Relaxed structures: SrTiB4

In SrTiB4, every Ti atom was replaced by V or Ta. Each began in the structure of SrTiB4, and the atoms and the lattice relaxed within its symmetry.

SrTiB4 (P6/mmm), relaxed in PBEsol (VASP):
{"group": "P6/mmm", "cell": {"a": 3.114, "c": 7.637}, "sites": [["B", "4h", "1/3", "2/3", 0.2988], ["Sr", "1a", 0, 0, 0], ["Ti", "1b", 0, 0, 0.5]]}

SrTiB4 (P6/mmm), relaxed in SOGGA (VASP):
{"group": "P6/mmm", "cell": {"a": 3.112, "c": 7.605}, "sites": [["B", "4h", "1/3", "2/3", 0.2987], ["Sr", "1a", 0, 0, 0], ["Ti", "1b", 0, 0, 0.5]]}

SrVB4 (P6/mmm), relaxed in PBEsol (VASP):
{"group": "P6/mmm", "cell": {"a": 3.051, "c": 7.567}, "sites": [["B", "4h", "1/3", "2/3", 0.3023], ["Sr", "1a", 0, 0, 0], ["V", "1b", 0, 0, 0.5]]}

SrVB4 (P6/mmm), relaxed in SOGGA (VASP):
{"group": "P6/mmm", "cell": {"a": 3.048, "c": 7.533}, "sites": [["B", "4h", "1/3", "2/3", 0.3022], ["Sr", "1a", 0, 0, 0], ["V", "1b", 0, 0, 0.5]]}

SrTaB4 (P6/mmm), relaxed in PBEsol (VASP):
{"group": "P6/mmm", "cell": {"a": 3.115, "c": 7.795}, "sites": [["B", "4h", "1/3", "2/3", 0.2897], ["Sr", "1a", 0, 0, 0], ["Ta", "1b", 0, 0, 0.5]]}

SrTaB4 (P6/mmm), relaxed in SOGGA (VASP):
{"group": "P6/mmm", "cell": {"a": 3.112, "c": 7.762}, "sites": [["B", "4h", "1/3", "2/3", 0.2895], ["Sr", "1a", 0, 0, 0], ["Ta", "1b", 0, 0, 0.5]]}

SrVB4 (P6/mmm), held on the lattice of SrTiB4, relaxed in r2SCAN (VASP):
{"group": "P6/mmm", "cell": {"a": 3.131, "c": 7.72}, "sites": [["B", "4h", "1/3", "2/3", 0.3035], ["Sr", "1a", 0, 0, 0], ["V", "1b", 0, 0, 0.5]]}

SrVB4 (P6/mmm), held on the lattice of SrTiB4, relaxed in PBEsol (VASP):
{"group": "P6/mmm", "cell": {"a": 3.114, "c": 7.637}, "sites": [["B", "4h", "1/3", "2/3", 0.3037], ["Sr", "1a", 0, 0, 0], ["V", "1b", 0, 0, 0.5]]}

SrVB4 (P6/mmm), held on the lattice of SrTiB4, relaxed in SOGGA (VASP):
{"group": "P6/mmm", "cell": {"a": 3.112, "c": 7.603}, "sites": [["B", "4h", "1/3", "2/3", 0.3036], ["Sr", "1a", 0, 0, 0], ["V", "1b", 0, 0, 0.5]]}
